Relaxed structures from a DFT study of the reaction O-H* + SiH(NMe2)3 → O-SiH(NMe2)2* + HNMe2 (first ligand exchange) on α-cristobalite SiO2(101) with 4.9 single silanols per nm²

They can include metastable forms and reference structures, such as a clean host or a free molecule. Learned potentials proposed many of the starting structures, and made any amorphous part.

A slab (C4H28N2O64Si33), relaxed in r2SCAN+rVV10 with the first 40 atoms held:
131
Lattice="12.8567 0 0 -2.0524 12.6918 0 0 0 27.5" pbc="T T F"
H 7.08 2.814 6
H 3.353 5.987 6
H -0.375 9.16 6
H 8.755 12.333 6
H 1.73 0.184 6.474
H 10.859 3.357 6.474
H 7.132 6.53 6.474
H 3.405 9.703 6.474
O 5.86 1.102 7.332
O 2.133 4.275 7.332
O 11.262 7.448 7.332
O 7.535 10.621 7.332
Si 6.589 2.542 7.355
Si 2.862 5.715 7.355
Si -0.866 8.888 7.355
Si 8.264 12.061 7.355
Si 2.254 0.294 7.843
O 9.266 0.518 7.774
Si 11.383 3.467 7.843
O 5.539 3.691 7.774
Si 7.656 6.64 7.843
O 1.812 6.864 7.774
Si 3.929 9.813 7.843
O 10.942 10.037 7.774
O 0 2.816 7.898
O 9.129 5.989 7.898
O 5.402 9.162 7.898
O 1.675 12.335 7.898
Si 5.232 0.017 8.345
O 2.383 1.84 8.29
Si 1.505 3.19 8.345
O 11.512 5.013 8.29
Si 10.634 6.363 8.345
O 7.785 8.186 8.29
Si 6.907 9.536 8.345
O 4.058 11.358 8.29
O 7.806 2.577 8.414
O 4.078 5.75 8.414
O 0.351 8.923 8.414
O 9.48 12.096 8.414
Si 9.107 1.721 8.85
O 10.408 2.677 8.863
Si 5.377 4.889 8.854
O 6.678 5.847 8.864
Si 1.651 8.068 8.859
O 2.956 9.018 8.863
Si 10.776 11.238 8.85
O -0.775 12.19 8.865
O 5.273 0.652 9.824
O 1.53 3.829 9.826
O 10.664 7.008 9.821
O 6.912 10.159 9.834
O 5.182 4.293 10.344
O 10.54 10.67 10.343
O 8.932 1.155 10.353
O 1.459 7.539 10.377
O 0.071 2.166 11.24
O 9.166 5.363 11.214
O 1.755 11.662 11.209
Si 4.586 0.39 11.255
Si 0.864 3.58 11.268
Si 9.975 6.766 11.252
O 5.465 8.535 11.314
Si 6.257 9.946 11.292
O 3.557 1.597 11.562
O -0.147 4.793 11.605
O 8.969 7.983 11.581
O 5.264 11.177 11.614
Si 9.4 1.392 11.885
Si 5.643 4.505 11.882
Si 1.913 7.734 11.923
Si 11.049 10.866 11.866
O -0.336 10.239 12.031
O 7.125 3.917 12.138
O 10.862 0.77 12.162
O 9.525 2.961 12.246
O 5.741 6.074 12.235
O 3.379 7.112 12.167
O -1.679 12.429 12.256
O 5.73 0.42 12.399
Si 12.417 1.125 12.38
O 2.022 3.58 12.399
Si 8.666 4.323 12.359
O 11.125 6.761 12.39
Si 4.933 7.459 12.412
O 2.018 9.288 12.366
O 7.434 9.966 12.404
Si 1.182 10.675 12.37
Si 3.338 2.695 12.733
Si -0.401 5.914 12.747
Si 8.748 9.088 12.746
O 8.33 0.64 12.831
O 4.604 3.7 12.83
O 0.853 6.928 12.849
O 10.019 10.084 12.842
Si 5.033 12.301 12.756
O -0.191 1.803 13.844
O 8.894 5.026 13.816
O 1.282 11.479 13.77
O 5.136 8.044 13.911
H 3.226 0.967 14.13
O 3.014 1.913 14.127
H 0.725 1.774 14.157
H 9.8 4.985 14.152
O -0.749 5.184 14.164
H 8.69 7.412 14.229
H 6.036 8.252 14.194
O 8.428 8.338 14.156
O 4.859 11.57 14.174
H -0.388 4.303 14.306
H 1.946 11.238 14.486
H 3.466 9.025 15.177
H 7.076 11.015 15.179
H 1.727 9.121 15.517
Si 4.365 11.635 15.723
C 2.721 9.425 15.863
N 2.804 10.889 15.912
H 6.171 0.362 16.085
C 6.955 10.744 16.227
H 7.341 9.727 16.356
H 0.816 11.231 16.507
N 5.555 10.809 16.609
H 7.574 11.418 16.834
C 1.831 11.465 16.841
H 2.885 8.981 16.853
H 1.939 12.549 16.877
H 1.951 11.068 17.857
C 5.322 10.427 17.986
H 5.63 9.388 18.158
H 4.262 10.506 18.235
H 5.879 11.062 18.688

A slab (C4H28N2O64Si33), relaxed in r2SCAN+rVV10 with the first 40 atoms held:
131
Lattice="12.8567 0 0 -2.0524 12.6918 0 0 0 27.5" pbc="T T F"
H 7.08 2.814 6
H 3.353 5.987 6
H -0.375 9.16 6
H 8.755 12.333 6
H 1.73 0.184 6.474
H 10.859 3.357 6.474
H 7.132 6.53 6.474
H 3.405 9.703 6.474
O 5.86 1.102 7.332
O 2.133 4.275 7.332
O 11.262 7.448 7.332
O 7.535 10.621 7.332
Si 6.589 2.542 7.355
Si 2.862 5.715 7.355
Si -0.866 8.888 7.355
Si 8.264 12.061 7.355
Si 2.254 0.294 7.843
O 9.266 0.518 7.774
Si 11.383 3.467 7.843
O 5.539 3.691 7.774
Si 7.656 6.64 7.843
O 1.812 6.864 7.774
Si 3.929 9.813 7.843
O 10.942 10.037 7.774
O 0 2.816 7.898
O 9.129 5.989 7.898
O 5.402 9.162 7.898
O 1.675 12.335 7.898
Si 5.232 0.017 8.345
O 2.383 1.84 8.29
Si 1.505 3.19 8.345
O 11.512 5.013 8.29
Si 10.634 6.363 8.345
O 7.785 8.186 8.29
Si 6.907 9.536 8.345
O 4.058 11.358 8.29
O 7.806 2.577 8.414
O 4.078 5.75 8.414
O 0.351 8.923 8.414
O 9.48 12.096 8.414
Si 9.109 1.721 8.849
Si 10.777 11.239 8.842
O 10.408 2.679 8.863
Si 5.375 4.891 8.862
O 6.68 5.845 8.865
Si 1.646 8.064 8.851
O 2.954 9.015 8.866
O -0.773 12.189 8.866
O 5.255 0.64 9.844
O 1.541 3.864 9.803
O 10.647 7.003 9.827
O 6.963 10.138 9.838
O 8.955 1.136 10.347
O 1.409 7.501 10.346
O 10.539 10.652 10.325
O 5.177 4.331 10.367
O 0.167 2.129 11.193
O 1.842 11.59 11.22
Si 4.643 0.334 11.309
Si 0.913 3.566 11.25
O 9.231 5.334 11.267
Si 10.015 6.75 11.288
O 5.528 8.466 11.29
Si 6.324 9.877 11.289
O -0.14 4.729 11.627
O 5.304 11.092 11.596
O 3.607 1.494 11.739
O 9.006 7.951 11.666
Si 11.099 10.844 11.826
Si 9.473 1.354 11.867
Si 5.672 4.482 11.907
Si 1.942 7.644 11.866
O -0.299 10.161 11.949
O 3.417 7.012 11.982
O 10.949 0.751 12.112
O 7.158 3.879 12.081
O -1.582 12.405 12.201
Si 12.507 1.1 12.338
O 9.557 2.916 12.25
O 2.102 3.591 12.334
O 2.071 9.193 12.325
Si 1.222 10.568 12.311
O 5.818 0.309 12.43
Si 8.691 4.275 12.375
O 5.767 6.035 12.354
O 11.202 6.751 12.386
Si 4.932 7.414 12.377
O 7.474 9.908 12.425
Si 5.139 12.216 12.745
O 8.438 0.55 12.818
Si 3.361 2.688 12.815
Si -0.358 5.865 12.76
O 0.93 6.843 12.843
Si 8.825 9.092 12.806
O 10.079 10.111 12.838
O 4.669 3.645 12.861
O 1.316 11.307 13.74
O -0.101 1.78 13.799
O 8.825 4.915 13.861
O 5.075 8.037 13.871
H 4.842 8.963 14.004
H 0.83 1.852 14.072
O 2.875 2.136 14.25
H 9.72 5.067 14.191
O -0.699 5.168 14.191
O 5.018 11.457 14.189
H -0.391 4.264 14.318
O 8.728 8.472 14.297
H 8.088 7.77 14.443
H 3.138 1.309 14.749
H 5.787 11.534 14.758
H -0.971 11.798 14.878
Si 0.426 11.39 15.118
H -0.778 8.244 15.197
H 3.152 12.277 15.335
H 1.704 8.308 15.406
H 11.146 9.66 15.697
N 3.238 0.033 15.936
C -0.829 9.063 15.928
N 0.372 9.883 15.896
C 1.59 9.124 16.132
H 2.469 9.769 16.052
C 4.68 0.019 16.184
H 5.04 1.044 16.323
H 1.43 0.592 16.858
H -0.965 8.617 16.92
C 2.501 0.593 17.068
H 1.585 8.685 17.136
H 2.882 12.142 17.088
H 2.814 1.628 17.236
H 2.673 0.026 17.991
